Relaxed structures from a DFT study of CHCHCHCHC adsorbed on Ni(111)

They can include metastable forms and reference structures, such as a clean host or a free molecule. Learned potentials proposed many of the starting structures, and made any amorphous part.

A slab (C5H4Ni64, net moment 37.8 μB), relaxed in rev-vdW-DF2 with the first 32 atoms held:
73
Lattice="9.8909 0 0 -4.9455 8.5658 0 0 0 22.5" pbc="T T F"
Ni 0 0 6
Ni 2.473 0 6
Ni 4.946 0 6
Ni 7.418 0 6
Ni -1.236 2.141 6
Ni 1.236 2.141 6
Ni 3.709 2.141 6
Ni 6.182 2.141 6
Ni -2.473 4.283 6
Ni 0 4.283 6
Ni 2.473 4.283 6
Ni 4.946 4.283 6
Ni -3.709 6.424 6
Ni -1.236 6.424 6
Ni 1.236 6.424 6
Ni 3.709 6.424 6
Ni 0 1.428 8.019
Ni 2.473 1.428 8.019
Ni 4.946 1.428 8.019
Ni 7.418 1.428 8.019
Ni -1.236 3.569 8.019
Ni 1.236 3.569 8.019
Ni 3.709 3.569 8.019
Ni 6.182 3.569 8.019
Ni -2.473 5.71 8.019
Ni 0 5.71 8.019
Ni 2.473 5.71 8.019
Ni 4.946 5.71 8.019
Ni -3.709 7.852 8.019
Ni -1.236 7.852 8.019
Ni 1.236 7.852 8.019
Ni 3.709 7.852 8.019
Ni 1.238 0.712 10.024
Ni 3.719 0.715 10.023
Ni 6.197 0.716 10.027
Ni 2.471 2.856 10.021
Ni 4.958 2.854 10.035
Ni -1.236 4.984 10.038
Ni 1.231 4.989 10.03
Ni 3.718 4.997 10.021
Ni -2.468 7.134 10.022
Ni 0.012 7.133 10.016
Ni 2.481 7.143 10.024
Ni 4.949 7.139 10.024
Ni 8.664 0.728 10.051
Ni -0.01 2.844 10.053
Ni 7.425 2.856 10.071
Ni 6.202 4.985 10.053
Ni 1.287 2.111 12.014
Ni 3.691 2.139 12.014
Ni 2.498 4.282 12.013
Ni 4.928 4.3 12.017
Ni -3.706 6.442 12.02
Ni 1.261 6.429 12.011
Ni 3.724 6.416 12.021
Ni -1.219 6.465 12.005
Ni -4.896 8.542 12.027
Ni -0.014 8.54 12.005
Ni -2.457 8.561 12.024
Ni 6.106 2.138 12.088
Ni 0.059 4.31 12.053
Ni 2.505 8.505 12.082
Ni -2.479 4.354 12.154
Ni -1.192 2.125 12.259
C 7.379 1.304 13.262
C -1.125 3.618 13.44
H -0.121 4.051 13.806
C 6.478 1.868 14.191
C -2.205 4.04 14.279
C 6.585 3.222 14.603
H 5.721 1.24 14.672
H -2.096 4.973 14.842
H 5.819 3.622 15.271

A slab (C5H4Ni64, net moment 38.1 μB), relaxed in rev-vdW-DF2 with the first 32 atoms held:
73
Lattice="9.8909 0 0 -4.9455 8.5658 0 0 0 22.5" pbc="T T F"
Ni 0 0 6
Ni 2.473 0 6
Ni 4.946 0 6
Ni 7.418 0 6
Ni -1.236 2.141 6
Ni 1.236 2.141 6
Ni 3.709 2.141 6
Ni 6.182 2.141 6
Ni -2.473 4.283 6
Ni 0 4.283 6
Ni 2.473 4.283 6
Ni 4.946 4.283 6
Ni -3.709 6.424 6
Ni -1.236 6.424 6
Ni 1.236 6.424 6
Ni 3.709 6.424 6
Ni 0 1.428 8.019
Ni 2.473 1.428 8.019
Ni 4.946 1.428 8.019
Ni 7.418 1.428 8.019
Ni -1.236 3.569 8.019
Ni 1.236 3.569 8.019
Ni 3.709 3.569 8.019
Ni 6.182 3.569 8.019
Ni -2.473 5.71 8.019
Ni 0 5.71 8.019
Ni 2.473 5.71 8.019
Ni 4.946 5.71 8.019
Ni -3.709 7.852 8.019
Ni -1.236 7.852 8.019
Ni 1.236 7.852 8.019
Ni 3.709 7.852 8.019
Ni 1.238 0.715 10.033
Ni 3.71 0.709 10.023
Ni 6.189 0.709 10.022
Ni 2.471 2.856 10.028
Ni 4.95 2.857 10.016
Ni 7.434 2.851 10.039
Ni 3.706 4.99 10.024
Ni 6.196 4.986 10.028
Ni -2.467 7.125 10.021
Ni 0.007 7.128 10.026
Ni 2.475 7.129 10.025
Ni 4.945 7.136 10.021
Ni 8.661 0.727 10.053
Ni 0.002 2.851 10.073
Ni -1.216 4.981 10.051
Ni 1.226 4.983 10.051
Ni 3.75 2.122 12.005
Ni 6.148 2.118 12.004
Ni 4.94 4.284 12.009
Ni 3.718 6.422 12.021
Ni 6.178 6.429 12.012
Ni -1.228 6.462 12.012
Ni 1.241 6.457 12.028
Ni -2.449 8.533 12.014
Ni 2.464 8.54 12.02
Ni 4.95 8.524 12.017
Ni 0.007 8.561 12.025
Ni 1.287 2.054 12.086
Ni 2.521 4.319 12.087
Ni 7.376 4.303 12.05
Ni 8.604 2.08 12.157
Ni 0.004 4.308 12.265
C 1.376 3.564 13.262
C -1.325 3.623 13.441
H -2.204 4.28 13.804
C 1.33 2.501 14.19
C -1.158 2.475 14.277
C 0.1 1.926 14.602
H 2.248 2.152 14.673
H 7.869 2.103 14.838
H 0.131 1.06 15.268

A slab (C5H4Ni64, net moment 37.9 μB), relaxed in rev-vdW-DF2 with the first 32 atoms held:
73
Lattice="9.8909 0 0 -4.9455 8.5658 0 0 0 22.5" pbc="T T F"
Ni 0 0 6
Ni 2.473 0 6
Ni 4.946 0 6
Ni 7.418 0 6
Ni -1.236 2.141 6
Ni 1.236 2.141 6
Ni 3.709 2.141 6
Ni 6.182 2.141 6
Ni -2.473 4.283 6
Ni 0 4.283 6
Ni 2.473 4.283 6
Ni 4.946 4.283 6
Ni -3.709 6.424 6
Ni -1.236 6.424 6
Ni 1.236 6.424 6
Ni 3.709 6.424 6
Ni 0 1.428 8.019
Ni 2.473 1.428 8.019
Ni 4.946 1.428 8.019
Ni 7.418 1.428 8.019
Ni -1.236 3.569 8.019
Ni 1.236 3.569 8.019
Ni 3.709 3.569 8.019
Ni 6.182 3.569 8.019
Ni -2.473 5.71 8.019
Ni 0 5.71 8.019
Ni 2.473 5.71 8.019
Ni 4.946 5.71 8.019
Ni -3.709 7.852 8.019
Ni -1.236 7.852 8.019
Ni 1.236 7.852 8.019
Ni 3.709 7.852 8.019
Ni 1.244 0.709 10.012
Ni 3.721 0.705 10.023
Ni 6.187 0.703 10.024
Ni 8.654 0.702 10.029
Ni 7.424 2.848 10.024
Ni 0.005 2.858 10.029
Ni 2.482 2.862 10.039
Ni 4.95 2.852 10.026
Ni -1.222 4.993 10.03
Ni 6.183 4.992 10.025
Ni -2.457 7.133 10.017
Ni 2.475 7.128 10.037
Ni 4.949 7.127 10.022
Ni 1.252 5.003 10.055
Ni 3.701 4.99 10.064
Ni 0.029 7.124 10.058
Ni 0.036 0.012 12
Ni 4.928 0.016 12.023
Ni 1.245 2.09 12.004
Ni 3.731 2.117 12.017
Ni 6.192 2.136 12.028
Ni 8.659 2.131 12.02
Ni 4.997 4.243 12.026
Ni 7.422 4.268 12.017
Ni -3.664 6.412 12.011
Ni -1.259 6.44 12.012
Ni -2.462 8.557 12.018
Ni 7.42 0.052 12.084
Ni -0.02 4.245 12.054
Ni 3.812 6.405 12.072
Ni 2.504 4.201 12.159
Ni 1.22 6.428 12.268
C 2.558 7.244 13.255
C 1.149 4.941 13.455
H 0.144 4.518 13.825
C 3.461 6.675 14.18
C 2.237 4.51 14.278
C 3.347 5.321 14.59
H 4.228 7.295 14.653
H 2.132 3.576 14.841
H 4.119 4.913 15.248

A slab (C5H4Ni64, net moment 37.4 μB), relaxed in rev-vdW-DF2 with the first 32 atoms held:
73
Lattice="9.8909 0 0 -4.9455 8.5658 0 0 0 22.5" pbc="T T F"
Ni 0 0 6
Ni 2.473 0 6
Ni 4.946 0 6
Ni 7.418 0 6
Ni -1.236 2.141 6
Ni 1.236 2.141 6
Ni 3.709 2.141 6
Ni 6.182 2.141 6
Ni -2.473 4.283 6
Ni 0 4.283 6
Ni 2.473 4.283 6
Ni 4.946 4.283 6
Ni -3.709 6.424 6
Ni -1.236 6.424 6
Ni 1.236 6.424 6
Ni 3.709 6.424 6
Ni 0 1.428 8.019
Ni 2.473 1.428 8.019
Ni 4.946 1.428 8.019
Ni 7.418 1.428 8.019
Ni -1.236 3.569 8.019
Ni 1.236 3.569 8.019
Ni 3.709 3.569 8.019
Ni 6.182 3.569 8.019
Ni -2.473 5.71 8.019
Ni 0 5.71 8.019
Ni 2.473 5.71 8.019
Ni 4.946 5.71 8.019
Ni -3.709 7.852 8.019
Ni -1.236 7.852 8.019
Ni 1.236 7.852 8.019
Ni 3.709 7.852 8.019
Ni 1.234 0.723 10.047
Ni 3.701 0.706 10.043
Ni 6.19 0.707 10.024
Ni 8.676 0.696 10.042
Ni 4.942 2.842 10.041
Ni 7.432 2.842 10.032
Ni 0.008 2.853 10.017
Ni 2.492 2.86 10.013
Ni -1.225 4.985 10.046
Ni 1.227 4.978 10.047
Ni 3.722 5 10.02
Ni 6.192 4.995 10.021
Ni -2.469 7.146 10.038
Ni 0.002 7.128 10.024
Ni 2.478 7.125 10.027
Ni 4.958 7.158 10.053
Ni 6.177 2.123 12.015
Ni 8.615 2.084 12.038
Ni 4.96 4.274 12.021
Ni 7.398 4.283 12.019
Ni 2.528 4.35 12.012
Ni -1.23 6.411 12.024
Ni 1.237 6.417 12.032
Ni 3.719 6.42 12.029
Ni 6.185 6.387 12.016
Ni 0.024 8.531 12.015
Ni 2.452 8.526 12.013
Ni 3.758 2.128 12.089
Ni 1.333 2.262 12.068
Ni -2.477 8.52 12.1
Ni -0.02 4.311 12.176
Ni 4.934 8.523 12.216
C -0.007 2.817 13.23
C 2.383 1.403 13.406
C 1.559 0.371 13.995
C -0.559 1.794 14.03
H 3.225 1.794 14.033
C 0.126 0.513 14.176
H -2.923 8.175 14.638
H 8.458 1.966 14.669
H 4.598 8.347 14.838
